Relaxed point defects in BaCdAl4O8 (P-31m)

Each is one defect in a periodic cell, named by the atoms that it adds and removes. Nearby atoms may have rearranged, and its site needn't be the most stable one. Unless it was free, the lattice is the bulk crystal's, which may come from another functional.

One O vacancy (Al32Ba8Cd8O63, charge +2), loosely relaxed in r2SCAN:
111
Lattice="-5.2252 -9.0504 0 -10.4505 0 0 0 0 -14.7909" pbc="T T T"
O -13.307 -7.398 -14.789
Al -10.452 -3.017 -13.051
Al -13.132 -7.515 -13.029
Al -7.778 -7.494 -13.034
Al -10.451 -6.061 -13.042
Al -5.212 -3.09 -13.033
Al -7.814 -1.497 -13.043
Al -2.635 -1.492 -13.044
O -8.592 -9 -12.587
O -11.421 -7.465 -12.583
O -8.756 -6.11 -12.55
O -11.198 -4.536 -12.56
O -8.762 -2.906 -12.561
O -3.525 -2.935 -12.55
O -6.112 -1.633 -12.588
O -0.941 -1.608 -12.562
O -8.615 -0.004 -12.548
O -6.115 -7.45 -12.419
O -3.554 -6.098 -12.415
O -6.005 -4.551 -12.417
Al -5.227 -6.033 -11.979
Cd -10.449 -9.049 -11.113
Cd -12.95 -4.465 -11.087
Cd -7.945 -4.456 -11.087
Cd -10.454 -0.127 -11.087
O -4.302 -7.379 -9.765
O -6.844 -6.159 -9.774
O -4.517 -4.561 -9.766
O -12.3 -9.024 -9.639
O -9.499 -7.458 -9.642
O -12.131 -6.104 -9.639
O -9.687 -4.529 -9.626
O -6.933 -2.928 -9.639
O -1.69 -2.919 -9.626
O -9.52 -1.601 -9.627
O -4.32 -1.614 -9.645
O -1.831 -0.015 -9.64
Al -13.075 -7.512 -9.162
Al -7.803 -7.542 -9.166
Al -5.241 -3.041 -9.165
Al -10.442 -6.053 -9.145
Al -5.222 -6.032 -9.103
Al -10.449 -3.016 -9.141
Al -7.823 -1.492 -9.146
Al -2.632 -1.503 -9.147
Ba -10.45 -9.048 -7.397
O -13.158 -7.482 -7.394
O -7.736 -7.482 -7.398
O -10.45 -6.068 -7.396
O -5.224 -6.03 -7.398
Ba -13.025 -4.501 -7.398
Ba -7.874 -4.501 -7.397
O -5.222 -3.122 -7.398
O -10.449 -3.016 -7.397
O -7.811 -1.491 -7.396
O -2.643 -1.488 -7.398
Ba -10.448 -0.041 -7.398
Al -5.227 -6.03 -5.693
Al -10.45 -3.015 -5.652
Al -13.096 -7.541 -5.626
Al -7.823 -7.51 -5.63
Al -10.458 -6.052 -5.647
Al -5.207 -3.04 -5.63
Al -7.818 -1.503 -5.647
Al -2.626 -1.49 -5.648
O -8.598 -9.022 -5.152
O -8.768 -6.102 -5.154
O -11.213 -4.528 -5.167
O -8.76 -2.918 -5.165
O -3.515 -2.927 -5.154
O -6.129 -1.613 -5.151
O -0.929 -1.598 -5.168
O -8.618 -0.014 -5.152
O -11.4 -7.456 -5.147
O -6.146 -7.373 -5.022
O -3.607 -6.159 -5.016
O -5.931 -4.56 -5.03
Cd -10.45 -9.049 -3.68
Cd -12.955 -4.455 -3.704
Cd -7.949 -4.465 -3.705
Cd -10.446 -0.128 -3.705
Al -5.221 -6.037 -2.817
O -4.332 -7.452 -2.371
O -6.895 -6.098 -2.379
O -4.444 -4.554 -2.378
O -12.308 -9.002 -2.205
O -9.477 -7.466 -2.207
O -12.141 -6.111 -2.242
O -9.701 -4.536 -2.232
O -6.923 -2.935 -2.244
O -1.689 -2.904 -2.233
O -9.509 -1.61 -2.233
O -4.338 -1.634 -2.209
O -1.833 -0.004 -2.244
Al -13.119 -7.494 -1.758
Al -7.765 -7.514 -1.761
Al -5.236 -3.092 -1.761
Al -7.815 -1.495 -1.75
Al -2.637 -1.495 -1.75
Al -10.447 -6.061 -1.749
Al -10.45 -3.017 -1.743
Ba -5.225 -9.031 0.001
O -7.585 -7.395 -0.002
O -10.449 -6.108 0
Ba -7.821 -4.535 -0.003
Ba -2.628 -4.533 -0.002
O -5.223 -3.305 -0.002
O -10.453 -3.019 -0.002
O -7.781 -1.475 -0.001
O -2.676 -1.47 -0.002
Ba -5.223 -0.001 0

One Al vacancy (Al31Ba8Cd8O64, charge -3), loosely relaxed in r2SCAN:
111
Lattice="-5.2252 -9.0504 0 -10.4505 0 0 0 0 -14.7909" pbc="T T T"
O -10.486 -6.07 -14.783
O -10.444 -3.016 -14.767
O -7.788 -1.517 -14.782
O -2.626 -1.465 -14.782
Ba -5.223 0 -14.77
Ba -5.22 -8.685 -14.64
Ba -7.521 -4.713 -14.64
Ba -2.933 -4.707 -14.641
Al -7.841 -7.592 -13.019
Al -13.018 -7.522 -13.019
Al -10.445 -6.04 -13.039
Al -10.449 -3.017 -13.037
Al -5.264 -2.989 -13.018
Al -7.833 -1.501 -13.038
Al -2.62 -1.512 -13.038
O -11.294 -7.521 -12.583
O -6.126 -1.496 -12.582
O -3.478 -0.035 -12.583
O -13.782 -9.032 -12.523
O -6.233 -7.751 -12.513
O -8.767 -6.174 -12.525
O -13.684 -6.049 -12.513
O -11.128 -4.533 -12.478
O -6.207 -4.302 -12.514
O -3.574 -2.897 -12.523
O -8.796 -2.846 -12.477
O -0.973 -1.671 -12.478
Cd -5.222 -9.033 -11.147
Cd -7.822 -4.536 -11.147
Cd -2.627 -4.534 -11.147
Cd -5.225 -0.001 -11.121
O -12.282 -9.048 -9.611
O -14.746 -7.468 -9.594
O -9.53 -7.466 -9.612
O -12.124 -6.119 -9.586
O -6.93 -6.122 -9.596
O -9.656 -4.525 -9.614
O -4.447 -4.514 -9.594
O -12.151 -2.951 -9.614
O -6.926 -2.918 -9.584
O -9.54 -1.577 -9.615
O -4.31 -1.59 -9.612
O -1.847 -0.017 -9.585
Al -5.225 -6.034 -9.184
Al -10.449 -3.017 -9.164
Al -7.835 -7.552 -9.139
Al -13.054 -7.537 -9.139
Al -10.435 -6.031 -9.137
Al -5.232 -3.014 -9.139
Al -7.847 -1.498 -9.137
Al -2.616 -1.524 -9.137
Ba -5.226 -9.038 -7.413
O -7.85 -7.551 -7.379
O -13.046 -7.55 -7.379
O -10.431 -6.033 -7.38
O -5.226 -6.035 -7.413
Ba -7.824 -4.531 -7.412
Ba -2.622 -4.534 -7.413
O -10.448 -3.017 -7.401
O -5.223 -3 -7.379
O -7.849 -1.493 -7.38
O -2.621 -1.528 -7.38
Ba -5.225 0 -7.401
Al -5.225 -6.034 -5.664
Al -10.449 -3.017 -5.653
Al -13.067 -7.538 -5.629
Al -7.83 -7.541 -5.629
Al -10.446 -6.035 -5.633
Al -5.226 -3.024 -5.629
Al -7.838 -1.505 -5.633
Al -2.615 -1.512 -5.632
O -6.129 -7.469 -5.179
O -3.53 -6.1 -5.18
O -11.217 -4.523 -5.158
O -6.014 -4.533 -5.179
O -8.761 -2.929 -5.157
O -11.37 -1.599 -5.158
O -11.372 -7.452 -5.14
O -8.759 -6.124 -5.147
O -3.535 -2.928 -5.145
O -6.147 -1.599 -5.141
O -8.605 0.001 -5.146
O -3.379 0 -5.141
Cd -13.02 -4.505 -3.655
Cd -7.877 -4.499 -3.656
Cd -10.453 -0.049 -3.655
Cd -5.225 -0.001 -3.662
O -14.682 -7.435 -2.462
O -6.934 -6.195 -2.463
O -4.508 -4.474 -2.461
O -7.084 -9.049 -2.268
O -9.547 -7.435 -2.27
O -12.136 -6.138 -2.27
O -9.718 -4.522 -2.273
O -12.117 -2.9 -2.271
O -6.904 -2.917 -2.268
O -9.512 -1.632 -2.272
O -4.276 -1.591 -2.271
O -7.075 -0.027 -2.271
Al -5.225 -6.035 -2.007
Al -13.058 -7.558 -1.779
Al -7.852 -7.539 -1.779
Al -5.213 -3.006 -1.778
Al -10.462 -6.015 -1.719
Al -10.449 -3.018 -1.69
Al -7.848 -1.528 -1.718
Al -2.589 -1.511 -1.718
O -5.227 -6.036 -0.311
O -13.066 -7.591 -0.025
O -7.878 -7.517 -0.025
O -5.18 -2.995 -0.024

One Al vacancy (Al31Ba8Cd8O64, charge -2, atomic moments summing to 0.8 μB), loosely relaxed in r2SCAN:
111
Lattice="-5.2252 -9.0504 0 -10.4505 0 0 0 0 -14.7909" pbc="T T T"
O -10.488 -6.069 -14.786
O -10.452 -3.012 -14.768
O -7.79 -1.519 -14.782
O -2.625 -1.463 -14.784
Ba -5.223 -0.001 -14.777
Ba -5.208 -8.815 -14.688
Ba -2.826 -4.656 -14.672
Ba -7.627 -4.644 -14.694
Al -7.838 -7.556 -13.038
Al -13.036 -7.533 -13.036
Al -10.454 -6.037 -13.041
Al -10.454 -3.012 -13.037
Al -5.249 -3.007 -13.027
Al -7.829 -1.506 -13.035
Al -2.618 -1.505 -13.039
O -11.319 -7.507 -12.576
O -6.121 -1.521 -12.575
O -3.437 -0.009 -12.57
O -13.796 -9.039 -12.531
O -6.207 -7.729 -12.519
O -8.771 -6.155 -12.533
O -13.718 -6.045 -12.528
O -11.164 -4.528 -12.499
O -6.22 -4.323 -12.523
O -8.794 -2.862 -12.491
O -3.561 -2.901 -12.529
O -0.958 -1.637 -12.496
Cd -7.834 -4.527 -11.124
Cd -2.631 -4.529 -11.128
Cd -10.431 0 -11.118
Cd -5.223 0 -11.118
O -12.284 -9.048 -9.619
O -14.747 -7.465 -9.607
O -9.529 -7.465 -9.62
O -12.128 -6.118 -9.599
O -6.928 -6.125 -9.608
O -9.663 -4.527 -9.623
O -4.447 -4.515 -9.603
O -12.147 -2.946 -9.624
O -6.924 -2.921 -9.591
O -9.535 -1.583 -9.619
O -4.307 -1.59 -9.62
O -1.842 -0.014 -9.6
Al -5.225 -6.033 -9.178
Al -10.449 -3.019 -9.159
Al -7.836 -7.552 -9.14
Al -13.055 -7.538 -9.14
Al -10.438 -6.034 -9.138
Al -5.23 -3.013 -9.139
Al -7.843 -1.5 -9.135
Al -2.614 -1.521 -9.138
Ba -5.224 -9.042 -7.404
O -7.846 -7.552 -7.382
O -13.05 -7.546 -7.382
O -10.434 -6.035 -7.383
O -5.227 -6.035 -7.41
Ba -7.826 -4.529 -7.407
Ba -2.619 -4.532 -7.407
O -10.447 -3.018 -7.401
O -5.221 -3.004 -7.381
O -7.846 -1.494 -7.38
O -2.619 -1.524 -7.383
Ba -5.225 -0.001 -7.397
Al -5.224 -6.034 -5.659
Al -10.449 -3.018 -5.651
Al -13.065 -7.538 -5.631
Al -7.832 -7.542 -5.63
Al -10.445 -6.036 -5.634
Al -5.226 -3.022 -5.63
Al -7.838 -1.504 -5.632
Al -2.615 -1.512 -5.633
O -6.132 -7.466 -5.171
O -3.53 -6.104 -5.17
O -11.216 -4.524 -5.157
O -6.008 -4.531 -5.167
O -8.761 -2.928 -5.154
O -11.371 -1.6 -5.156
O -13.831 -9.048 -5.145
O -11.371 -7.453 -5.142
O -8.757 -6.123 -5.146
O -3.535 -2.93 -5.142
O -6.147 -1.598 -5.142
O -3.379 -0.001 -5.141
Cd -13.021 -4.507 -3.668
Cd -7.874 -4.502 -3.665
Cd -10.452 -0.045 -3.671
Cd -5.225 -0.002 -3.671
O -14.703 -7.447 -2.409
O -6.93 -6.18 -2.418
O -4.481 -4.492 -2.391
O -7.078 -9.047 -2.261
O -9.547 -7.443 -2.265
O -12.138 -6.136 -2.266
O -9.709 -4.523 -2.267
O -12.123 -2.91 -2.258
O -6.902 -2.923 -2.264
O -9.517 -1.621 -2.26
O -4.28 -1.593 -2.265
O -7.072 -0.026 -2.266
Al -5.227 -6.038 -1.975
Al -13.057 -7.559 -1.78
Al -7.854 -7.539 -1.78
Al -5.213 -3.008 -1.772
Al -10.458 -6.018 -1.728
Al -10.447 -3.019 -1.699
Al -7.844 -1.529 -1.725
Al -2.593 -1.51 -1.726
O -5.265 -6.048 -0.247
O -13.085 -7.583 -0.027
O -7.849 -7.501 -0.026
O -5.174 -3.022 -0.019

One interstitial O atom (Al32Ba8Cd8O65, charge -2), loosely relaxed in r2SCAN:
113
Lattice="-5.2252 -9.0504 0 -10.4505 0 0 0 0 -14.7909" pbc="T T T"
Ba -13.052 -4.582 -14.765
O -2.615 -1.508 -14.785
Ba -5.239 -0.009 -14.784
O -13.04 -7.524 -14.749
Al -7.866 -1.571 -13.151
Al -10.387 -6.008 -13.129
Al -5.229 -6.019 -13.079
Al -10.459 -3.006 -13.057
Al -5.219 -3.011 -13.052
Al -7.834 -7.558 -13.036
Al -2.615 -1.502 -13.013
O -8.796 -0.131 -12.914
Al -13.046 -7.602 -12.832
O -11.209 -7.489 -12.821
O -3.534 -6.033 -12.665
O -6.136 -7.438 -12.556
O -8.708 -6.09 -12.588
O -11.202 -4.538 -12.58
O -6.005 -4.514 -12.572
O -8.758 -2.986 -12.589
O -6.189 -1.609 -12.583
O -8.615 -9.049 -12.539
O -3.536 -2.932 -12.54
O -0.928 -1.609 -12.524
Cd -15.454 -8.982 -11.123
Cd -10.726 -8.945 -11.073
O -12.953 -7.935 -11.095
Cd -13.054 -4.599 -11.096
Cd -7.833 -4.525 -11.1
O -7.048 -9.049 -9.659
O -12.129 -2.924 -9.664
O -4.292 -1.604 -9.675
O -9.531 -7.43 -9.636
O -6.946 -6.101 -9.62
O -9.655 -4.511 -9.621
O -4.463 -4.536 -9.626
O -6.915 -2.994 -9.606
O -9.484 -1.607 -9.612
O -4.423 -7.492 -9.458
O -12.133 -6.005 -9.5
Al -13.039 -7.602 -9.359
Al -7.833 -7.556 -9.166
Al -2.607 -1.502 -9.186
O -6.88 -0.151 -9.214
Al -10.435 -6.011 -9.106
Al -5.261 -6.02 -9.096
Al -10.451 -3.013 -9.142
Al -5.209 -3.004 -9.148
Al -7.811 -1.588 -9.028
Ba -15.644 -9.048 -7.421
Ba -10.394 -9.029 -7.372
O -7.811 -7.566 -7.395
O -13.094 -7.513 -7.448
O -10.363 -6.033 -7.355
Ba -13.066 -4.574 -7.431
Ba -7.84 -4.546 -7.383
O -10.507 -3.055 -7.384
O -5.218 -2.972 -7.388
O -2.612 -1.501 -7.415
O -5.295 -5.933 -7.348
O -7.965 -1.712 -7.298
Al -13.063 -7.55 -5.707
Al -2.6 -1.518 -5.665
Al -7.816 -7.557 -5.643
Al -10.439 -6.047 -5.618
Al -5.222 -6.017 -5.616
Al -10.463 -3.036 -5.635
Al -5.222 -3.005 -5.641
Al -7.862 -1.545 -5.58
O -11.379 -7.462 -5.154
O -6.133 -7.446 -5.13
O -8.749 -6.156 -5.117
O -13.979 -6.134 -5.148
O -11.222 -4.547 -5.127
O -5.977 -4.507 -5.107
O -8.799 -2.948 -5.061
O -3.531 -2.923 -5.147
O -11.372 -1.609 -5.141
O -6.159 -1.601 -5.12
O -8.597 -0.002 -5.15
O -3.348 -0.012 -5.128
Cd -13.06 -4.538 -3.702
Cd -7.828 -4.545 -3.703
Cd -10.443 -0.002 -3.707
Cd -5.223 -0.003 -3.699
O -14.737 -7.461 -2.251
O -9.529 -7.444 -2.28
O -6.913 -6.154 -2.285
O -12.136 -6.137 -2.258
O -9.685 -4.5 -2.32
O -4.447 -4.546 -2.276
O -12.135 -2.928 -2.263
O -6.872 -2.944 -2.33
O -9.509 -1.597 -2.291
O -4.29 -1.614 -2.273
O -7.067 -0.002 -2.259
O -1.863 -0.014 -2.275
Al -7.846 -7.558 -1.764
Al -10.438 -6.009 -1.807
Al -5.225 -6.047 -1.78
Al -10.443 -3.005 -1.773
Al -5.203 -3.033 -1.77
Al -7.81 -1.538 -1.819
Al -13.052 -7.551 -1.698
Al -2.612 -1.522 -1.743
O -10.352 -5.89 -0.08
O -7.739 -1.676 -0.096
Ba -5.254 -9.032 -0.025
O -7.849 -7.567 -0.013
O -5.292 -6.03 -0.041
Ba -7.816 -4.536 -0.024
O -10.448 -2.961 -0.025
O -5.174 -3.044 -0.021

One interstitial O atom (Al32Ba8Cd8O65, charge -1, atomic moments summing to 0.9 μB), loosely relaxed in r2SCAN:
113
Lattice="-5.2252 -9.0504 0 -10.4505 0 0 0 0 -14.7909" pbc="T T T"
Ba -15.649 -9.022 -14.785
O -13.065 -7.531 -14.76
Al -7.818 -7.534 -13.05
Al -10.372 -5.99 -13.139
Al -5.221 -5.996 -13.084
Al -10.446 -3.004 -13.058
Al -7.845 -1.528 -13.084
Al -5.215 -2.994 -13.045
Al -2.609 -1.49 -13.03
Al -13.013 -7.521 -12.923
O -11.192 -7.478 -12.814
O -3.516 -5.991 -12.688
O -8.687 -0.044 -12.667
O -6.12 -7.427 -12.561
O -8.698 -6.075 -12.59
O -11.194 -4.53 -12.574
O -5.997 -4.498 -12.563
O -8.754 -2.944 -12.567
O -6.163 -1.584 -12.553
O -8.585 -9.03 -12.529
O -3.532 -2.908 -12.54
O -11.368 -1.595 -12.539
Cd -15.663 -9.047 -11.093
Cd -10.559 -8.995 -11.1
O -12.858 -7.675 -11.099
Cd -13.064 -4.549 -11.107
Cd -7.83 -4.537 -11.1
O -12.138 -2.949 -9.66
O -4.308 -1.641 -9.669
O -1.858 -0.029 -9.656
O -9.546 -7.462 -9.644
O -6.94 -6.147 -9.634
O -4.463 -4.58 -9.636
O -9.664 -4.538 -9.629
O -6.923 -3.019 -9.61
O -9.51 -1.63 -9.627
O -4.409 -7.552 -9.505
O -12.141 -6.049 -9.534
O -6.954 -0.157 -9.381
Al -13.057 -7.611 -9.272
Al -7.85 -7.577 -9.154
Al -5.22 -3.054 -9.15
Al -2.626 -1.538 -9.168
Al -5.256 -6.072 -9.11
Al -10.437 -6.034 -9.112
Al -10.457 -3.041 -9.141
Al -7.834 -1.612 -9.062
O -13.074 -7.556 -7.435
O -7.833 -7.587 -7.395
O -10.395 -6.056 -7.367
O -5.276 -6.001 -7.363
Ba -13.07 -4.579 -7.41
Ba -7.84 -4.569 -7.378
O -10.493 -3.063 -7.385
O -5.218 -3.02 -7.392
O -2.62 -1.532 -7.407
Ba -10.436 -0.035 -7.399
Ba -5.223 -0.026 -7.387
O -7.92 -1.677 -7.323
Al -13.065 -7.569 -5.687
Al -2.612 -1.537 -5.655
Al -7.833 -7.575 -5.642
Al -10.445 -6.065 -5.624
Al -5.228 -6.048 -5.622
Al -10.466 -3.052 -5.632
Al -5.225 -3.034 -5.642
Al -7.858 -1.558 -5.593
O -11.379 -7.483 -5.155
O -13.984 -6.153 -5.153
O -8.604 -0.022 -5.152
O -6.146 -7.473 -5.137
O -8.755 -6.163 -5.128
O -11.228 -4.564 -5.134
O -5.986 -4.536 -5.12
O -8.793 -2.962 -5.084
O -3.535 -2.951 -5.147
O -11.379 -1.625 -5.142
O -6.157 -1.626 -5.125
O -3.37 -0.031 -5.137
Cd -13.063 -4.539 -3.703
Cd -7.829 -4.538 -3.704
Cd -10.444 -0.004 -3.704
Cd -5.225 -0.008 -3.705
O -7.064 -9.047 -2.261
O -14.739 -7.447 -2.251
O -9.521 -7.437 -2.284
O -12.134 -6.121 -2.255
O -6.913 -6.13 -2.287
O -9.681 -4.486 -2.323
O -4.451 -4.524 -2.269
O -12.132 -2.917 -2.265
O -6.891 -2.919 -2.28
O -9.512 -1.576 -2.273
O -4.284 -1.597 -2.271
O -12.284 -9.037 -2.25
Al -7.836 -7.541 -1.769
Al -10.431 -5.999 -1.817
Al -5.226 -6.032 -1.781
Al -10.441 -2.992 -1.775
Al -5.207 -3.011 -1.766
Al -7.821 -1.505 -1.781
Al -2.601 -1.503 -1.753
Al -13.053 -7.535 -1.717
O -10.361 -5.888 -0.086
Ba -10.441 -9.046 -0.015
O -7.846 -7.554 -0.018
O -5.293 -6.015 -0.041
Ba -13.043 -4.526 -0.002
Ba -7.815 -4.507 -0.026
O -10.444 -2.963 -0.023
O -5.199 -3.003 -0.013
O -7.805 -1.554 -0.039
O -2.61 -1.5 0

One interstitial Ba atom (Al32Ba9Cd8O64, charge +2), loosely relaxed in r2SCAN:
113
Lattice="-5.2252 -9.0504 0 -10.4505 0 0 0 0 -14.7909" pbc="T T T"
Al -13.027 -7.541 -13.319
Al -2.68 -1.671 -13.276
Al -10.416 -6.051 -13.163
Al -10.443 -3.164 -13.207
Al -5.263 -3.171 -13.153
Al -7.843 -1.65 -13.231
Al -7.781 -7.61 -13.084
Al -5.252 -6.125 -13.084
O -11.392 -7.437 -12.825
O -11.419 -1.765 -12.835
O -8.481 -0.058 -12.815
O -6.192 -1.769 -12.731
O -11.245 -4.597 -12.603
O -6.03 -4.644 -12.576
O -8.789 -3.011 -12.65
O -3.572 -3.04 -12.629
O -3.139 -0.14 -12.572
O -6.094 -7.578 -12.497
O -14.026 -6.315 -12.51
O -8.767 -6.247 -12.547
Ba -10.516 -9.047 -11.118
Cd -14.622 -8.308 -11.134
Cd -7.901 -4.523 -11.103
Cd -2.678 -4.52 -11.103
Cd -1.181 -0.736 -11.067
O -7.04 -2.803 -9.657
O -1.774 -2.729 -9.689
O -9.71 -1.466 -9.704
O -12.669 -8.904 -9.644
O -12.234 -5.997 -9.573
O -7.015 -6.034 -9.552
O -9.772 -4.398 -9.626
O -4.561 -4.446 -9.6
O -9.615 -7.266 -9.466
O -7.338 -8.987 -9.398
O -4.382 -7.281 -9.365
O -4.414 -1.612 -9.381
Al -10.549 -2.92 -9.11
Al -8.019 -1.434 -9.118
Al -7.964 -7.392 -8.97
Al -10.545 -5.866 -9.041
Al -5.36 -5.882 -8.999
Al -5.393 -2.994 -9.038
Al -13.118 -7.373 -8.93
Al -2.78 -1.506 -8.884
O -10.577 -2.887 -7.377
O -7.991 -1.419 -7.387
Ba -10.53 -8.97 -7.256
Ba -5.346 -8.96 -7.273
O -5.33 -5.952 -7.272
O -10.543 -5.873 -7.304
Ba -2.741 -4.46 -7.261
Ba -7.961 -4.444 -7.294
O -5.429 -3.064 -7.303
O -7.917 -7.467 -7.25
O -13.028 -7.432 -7.241
O -2.71 -1.546 -7.198
Al -10.54 -5.955 -5.558
Al -5.349 -2.984 -5.559
Al -10.547 -2.947 -5.617
Al -7.943 -1.452 -5.632
Al -13.124 -7.484 -5.508
Al -7.923 -7.485 -5.508
Al -5.321 -5.983 -5.525
Al -2.713 -1.484 -5.468
O -8.85 -2.882 -5.165
O -6.255 -1.534 -5.151
O -13.914 -8.998 -5.116
O -8.688 -9.003 -5.053
O -11.431 -7.386 -5.051
O -6.231 -7.408 -5.051
O -8.859 -6.072 -5.067
O -3.626 -6.081 -5.071
O -11.321 -4.443 -5.123
O -1.011 -1.555 -5.062
O -6.091 -4.487 -5.039
O -3.667 -2.896 -5.048
Cd -10.515 -9.047 -3.704
Cd -5.286 -9.047 -3.705
Cd -7.9 -4.521 -3.702
Cd -2.676 -4.522 -3.707
O -12.136 -6.149 -2.365
O -9.712 -4.56 -2.37
O -4.371 -1.659 -2.36
O -9.571 -1.635 -2.36
O -7.117 -0.04 -2.355
O -9.549 -7.512 -2.258
O -4.345 -7.485 -2.345
O -4.479 -4.599 -2.284
O -6.94 -2.971 -2.343
O -1.725 -2.965 -2.344
O -1.892 -0.045 -2.299
O -6.951 -6.164 -2.249
Al -13.091 -7.56 -1.944
Al -10.455 -6.062 -1.851
Al -10.48 -3.061 -1.89
Al -7.88 -1.559 -1.902
Al -2.678 -1.562 -1.906
Al -7.861 -7.591 -1.778
Al -5.257 -6.092 -1.787
Al -5.261 -3.089 -1.847
O -13.094 -7.49 -0.214
O -7.883 -1.577 -0.161
O -2.765 -1.611 -0.173
Ba -5.275 -0.083 -0.155
O -10.379 -5.985 -0.107
Ba -13.066 -4.582 -0.149
Ba -7.843 -4.593 -0.124
O -5.256 -3.158 -0.1
O -10.476 -3.095 -0.143
Ba -10.457 -0.092 -0.137
O -7.807 -7.617 -0.025
O -5.226 -6.15 -0.027

One interstitial Ba atom (Al32Ba9Cd8O64, charge +1, atomic moments summing to 0.7 μB), loosely relaxed in r2SCAN:
113
Lattice="-5.2252 -9.0504 0 -10.4505 0 0 0 0 -14.7909" pbc="T T T"
Al -13.017 -7.495 -13.305
Al -2.721 -1.643 -13.275
Al -10.422 -6.02 -13.172
Al -10.459 -3.143 -13.209
Al -5.276 -3.143 -13.164
Al -7.851 -1.62 -13.223
Al -7.822 -7.573 -13.134
Al -5.259 -6.066 -13.136
O -1.038 -1.797 -12.868
O -11.38 -7.402 -12.811
O -8.398 -0.012 -12.818
O -6.145 -7.481 -12.657
O -6.198 -1.749 -12.737
O -8.775 -6.193 -12.572
O -11.256 -4.581 -12.608
O -6.053 -4.604 -12.593
O -8.806 -2.981 -12.643
O -3.598 -3.023 -12.626
O -3.203 -0.097 -12.636
O -14.032 -6.25 -12.546
Cd -14.72 -8.29 -11.162
Ba -10.512 -9.049 -11.097
Cd -7.901 -4.522 -11.101
Cd -2.675 -4.521 -11.1
Cd -1.081 -0.751 -11.04
O -1.772 -2.793 -9.656
O -12.603 -8.946 -9.572
O -6.999 -6.062 -9.56
O -12.205 -6.021 -9.574
O -4.548 -4.463 -9.596
O -9.751 -4.441 -9.609
O -7.029 -2.852 -9.63
O -9.608 -7.293 -9.462
O -9.659 -1.563 -9.548
O -7.408 -9.031 -9.387
O -4.425 -1.642 -9.39
O -4.316 -7.246 -9.333
Al -10.545 -2.979 -9.07
Al -7.982 -1.47 -9.074
Al -7.954 -7.423 -8.979
Al -10.528 -5.9 -9.032
Al -5.346 -5.901 -8.996
Al -5.382 -3.024 -9.029
Al -13.083 -7.401 -8.926
Al -2.787 -1.547 -8.898
Ba -10.525 -8.997 -7.271
Ba -5.327 -8.989 -7.32
O -7.9 -7.464 -7.253
O -10.537 -5.911 -7.294
O -5.348 -5.945 -7.265
Ba -7.95 -4.47 -7.287
Ba -2.729 -4.491 -7.264
O -5.404 -3.072 -7.291
O -10.592 -2.974 -7.336
O -7.928 -1.46 -7.341
O -13.001 -7.446 -7.229
O -2.703 -1.588 -7.206
Al -10.533 -5.978 -5.551
Al -10.544 -2.977 -5.588
Al -5.336 -3.001 -5.55
Al -7.927 -1.472 -5.599
Al -13.118 -7.498 -5.504
Al -7.912 -7.5 -5.518
Al -5.32 -5.998 -5.525
Al -2.702 -1.501 -5.481
O -13.902 -9.013 -5.101
O -8.676 -9.019 -5.066
O -8.852 -6.092 -5.06
O -3.625 -6.097 -5.067
O -11.311 -4.474 -5.09
O -8.849 -2.892 -5.133
O -6.24 -1.557 -5.114
O -1.003 -1.572 -5.058
O -11.428 -7.403 -5.035
O -6.224 -7.425 -5.049
O -6.08 -4.5 -5.027
O -3.656 -2.906 -5.04
Cd -10.514 -9.047 -3.706
Cd -5.288 -9.047 -3.706
Cd -7.901 -4.521 -3.706
Cd -2.676 -4.521 -3.706
O -4.349 -7.472 -2.355
O -12.147 -6.137 -2.372
O -9.722 -4.545 -2.383
O -9.579 -1.619 -2.362
O -4.377 -1.641 -2.374
O -9.563 -7.487 -2.297
O -6.954 -6.15 -2.282
O -4.491 -4.568 -2.32
O -6.951 -2.952 -2.348
O -1.729 -2.947 -2.344
O -7.127 -0.025 -2.344
O -1.9 -0.032 -2.312
Al -13.101 -7.543 -1.931
Al -10.468 -6.044 -1.86
Al -5.271 -3.065 -1.855
Al -10.484 -3.046 -1.888
Al -7.891 -1.544 -1.893
Al -2.686 -1.546 -1.906
Al -7.875 -7.572 -1.818
Al -5.258 -6.066 -1.826
O -13.099 -7.453 -0.206
O -7.903 -1.58 -0.157
O -2.801 -1.598 -0.181
O -7.874 -7.582 -0.076
O -5.212 -6.07 -0.079
O -10.4 -5.972 -0.119
Ba -13.076 -4.552 -0.146
Ba -7.853 -4.574 -0.122
O -10.457 -3.098 -0.149
O -5.267 -3.131 -0.112
Ba -10.478 -0.054 -0.091
Ba -5.279 -0.048 -0.139
